Relaxed crystal structures

GeSb2O7 (P-4m2), relaxed in r2SCAN+rVV10:
{"group": "P-4m2", "cell": {"a": 3.656, "c": 8.536}, "sites": [["Ge", "1a", 0, 0, 0], ["Sb", "2g", 0, 0.5, 0.3125], ["O", "1d", 0, 0, 0.5], ["O", "2e", 0, 0, 0.2183], ["O", "2f", 0.5, 0.5, 0.3501], ["O", "2g", 0, 0.5, 0.0553]]}

GeSb2O7 (C2/c), relaxed in r2SCAN+rVV10:
{"group": "C2/c", "cell": {"a": 16.969, "b": 4.692, "c": 5.377, "beta": 90.55}, "sites": [["Ge", "4c", 0.25, 0.25, 0], ["Sb", "8f", 0.4004, 0.2598, 0.6969], ["O", "8f", 0.287, 0.5767, 0.2066], ["O", "8f", 0.3509, 0.0794, 1.0035], ["O", "8f", 0.4282, 0.5925, 0.8833], ["O", "4e", 0.5, 0.0741, 0.75]]}

GeSb2O7 (Pnma), relaxed in r2SCAN+rVV10:
{"group": "Pnma", "cell": {"a": 5.411, "b": 17.948, "c": 4.838}, "sites": [["Ge", "4c", 0.953, 0.25, 0.0604], ["Sb", "8d", 0.8401, 0.0764, 0.0084], ["O", "8d", 0.1503, 0.0323, 0.8296], ["O", "8d", 0.029, 0.1018, 0.3349], ["O", "8d", 0.8925, 0.1723, 0.8479], ["O", "4c", 0.2627, 0.25, 0.1509]]}

GeSb2O7 (C2221), relaxed in r2SCAN+rVV10:
{"group": "C222_1", "cell": {"a": 19.25, "b": 4.937, "c": 4.49}, "sites": [["Ge", "4a", 0.7238, 0, 0], ["Sb", "4a", 0.1323, 0, 0], ["Sb", "4a", 0.4319, 0, 0], ["O", "4b", 0, 0.3278, 0.25], ["O", "8c", 0.0722, 0.8291, 0.2715], ["O", "8c", 0.1495, 0.337, 0.2327], ["O", "8c", 0.2149, 0.8275, 0.231]]}

GeSb2O7 (C2221), relaxed in r2SCAN+rVV10:
{"group": "C222_1", "cell": {"a": 20.386, "b": 4.649, "c": 4.544}, "sites": [["Ge", "4a", 0.285, 0, 0], ["Sb", "4a", 0.1381, 0, 0], ["Sb", "4a", 0.4375, 0, 0], ["O", "4b", 0, 0.3133, 0.25], ["O", "8c", 0.0738, 0.8213, 0.2364], ["O", "8c", 0.1462, 0.3289, 0.2915], ["O", "8c", 0.2168, 0.8185, 0.2061]]}

GeSb2O7 (P42/m), relaxed in r2SCAN+rVV10:
{"group": "P4_2/m", "cell": {"a": 4.642, "c": 21.305}, "sites": [["Ge", "2e", 0, 0, 0.25], ["Ge", "2c", 0, 0.5, 0], ["Sb", "4i", 0, 0.5, 0.1451], ["Sb", "4i", 0, 0.5, 0.4255], ["O", "8k", 0.1838, 0.2594, 0.2056], ["O", "8k", 0.3171, 0.7689, 0.1358], ["O", "8k", 0.1757, 0.2963, 0.0657], ["O", "4j", 0.3144, 0.7937, 0]]}

GeSb2O7 (C2/c), relaxed in r2SCAN+rVV10:
{"group": "C2/c", "cell": {"a": 4.674, "b": 20.296, "c": 9.071, "beta": 89.77}, "sites": [["Ge", "4a", 0, 0, 0], ["Ge", "4e", 0, 0.5716, 0.25], ["Sb", "8f", 0.0129, 0.1496, 0.0045], ["Sb", "4e", 0, 0.7259, 0.25], ["Sb", "4e", 0, 0.424, 0.25], ["O", "8f", 0.1786, 0.068, 0.1085], ["O", "8f", 0.8291, 0.0695, 0.8995], ["O", "8f", 0.1726, 0.2155, 0.1265], ["O", "8f", 0.8208, 0.2115, 0.881], ["O", "8f", 0.6799, 0.002, 0.146], ["O", "8f", 0.6696, 0.1409, 0.1437], ["O", "8f", 0.6732, 0.8593, 0.1314]]}

GeSb2O7 (P21/c), relaxed in r2SCAN+rVV10:
{"group": "P2_1/c", "cell": {"a": 34.094, "b": 4.685, "c": 5.379, "beta": 90.57}, "sites": [["Ge", "4e", 0.0342, -0.0008, 0.8533], ["Ge", "4e", 0.1026, 0.0035, 0.5581], ["Sb", "4e", 0.1776, 0.0098, 0.2583], ["Sb", "4e", 0.277, 0.0048, 0.3623], ["Sb", "4e", 0.3592, 0.9952, 0.0537], ["Sb", "4e", 0.4589, 0.995, 0.1544], ["O", "4e", 0.0538, 0.3222, 0.0639], ["O", "4e", 0.0143, 0.6786, 0.6421], ["O", "4e", 0.0831, 0.6786, 0.3483], ["O", "4e", 0.1217, 0.3247, 0.7675], ["O", "4e", 0.1524, 0.827, 0.5627], ["O", "4e", 0.192, 0.3411, 0.446], ["O", "4e", 0.227, 0.823, 0.313], ["O", "4e", 0.2644, 0.3409, 0.1767], ["O", "4e", 0.3012, 0.8306, 0.0548], ["O", "4e", 0.3351, 0.1691, 0.3614], ["O", "4e", 0.3721, 0.6599, 0.2399], ["O", "4e", 0.4091, 0.1764, 0.104], ["O", "4e", 0.446, 0.6599, 0.9681], ["O", "4e", 0.4831, 0.1695, 0.8468]]}

GeSb2O7 (P21212), relaxed in r2SCAN+rVV10:
{"group": "P2_12_12", "cell": {"a": 4.651, "b": 4.552, "c": 40.776}, "sites": [["Ge", "2a", 0, 0, 0.0171], ["Ge", "2a", 0, 0, 0.9484], ["Ge", "2a", 0, 0, 0.0858], ["Ge", "2a", 0, 0, 0.8796], ["Sb", "2a", 0, 0, 0.159], ["Sb", "2a", 0, 0, 0.8033], ["Sb", "2b", 0, 0.5, 0.7409], ["Sb", "2b", 0, 0.5, 0.297], ["Sb", "2b", 0, 0.5, 0.6599], ["Sb", "2b", 0, 0.5, 0.378], ["Sb", "2a", 0, 0, 0.4406], ["Sb", "2a", 0, 0, 0.5215], ["O", "4c", 0.3148, 0.3061, 0.0172], ["O", "4c", 0.8153, 0.1945, 0.0514], ["O", "4c", 0.3163, 0.3036, 0.0859], ["O", "4c", 0.8165, 0.2028, 0.1197], ["O", "4c", 0.3277, 0.2929, 0.1548], ["O", "4c", 0.8205, 0.2357, 0.1912], ["O", "4c", 0.3138, 0.251, 0.228], ["O", "4c", 0.8236, 0.2592, 0.265], ["O", "4c", 0.3321, 0.218, 0.3006], ["O", "4c", 0.8321, 0.282, 0.3366], ["O", "4c", 0.3235, 0.2405, 0.3722], ["O", "4c", 0.8143, 0.25, 0.4093], ["O", "4c", 0.3235, 0.2595, 0.4464], ["O", "4c", 0.832, 0.2179, 0.482]]}

GeSb2O7 (C2/c), relaxed in r2SCAN+rVV10:
{"group": "C2/c", "cell": {"a": 4.681, "b": 20.239, "c": 18.12, "beta": 90.14}, "sites": [["Ge", "4a", 0, 0, 0], ["Ge", "8f", 0.4947, 0.0725, 0.1235], ["Ge", "4e", 0, 0.1436, 0.25], ["Sb", "8f", 0.0058, 0.151, 0.0001], ["Sb", "8f", 0.4879, 0.2228, 0.1266], ["Sb", "8f", 0.5132, 0.9226, 0.124], ["Sb", "4e", 0, 0.2975, 0.25], ["Sb", "4e", 0, 0.9965, 0.25], ["O", "8f", 0.1719, 0.0686, 0.0547], ["O", "8f", 0.8296, 0.0707, 0.9484], ["O", "8f", 0.1595, 0.2153, 0.0641], ["O", "8f", 0.8235, 0.2146, 0.9368], ["O", "8f", 0.3235, 0.1403, 0.1793], ["O", "8f", 0.6698, 0.1429, 0.0737], ["O", "8f", 0.3288, 0.2889, 0.1879], ["O", "8f", 0.6749, 0.0038, 0.07], ["O", "8f", 0.3309, 0.0022, 0.1757], ["O", "8f", 0.6612, 0.8577, 0.06], ["O", "8f", 0.32, 0.8605, 0.1851], ["O", "8f", 0.8205, 0.0742, 0.1976], ["O", "8f", 0.8288, 0.2135, 0.1972], ["O", "8f", 0.8316, 0.9314, 0.1899]]}
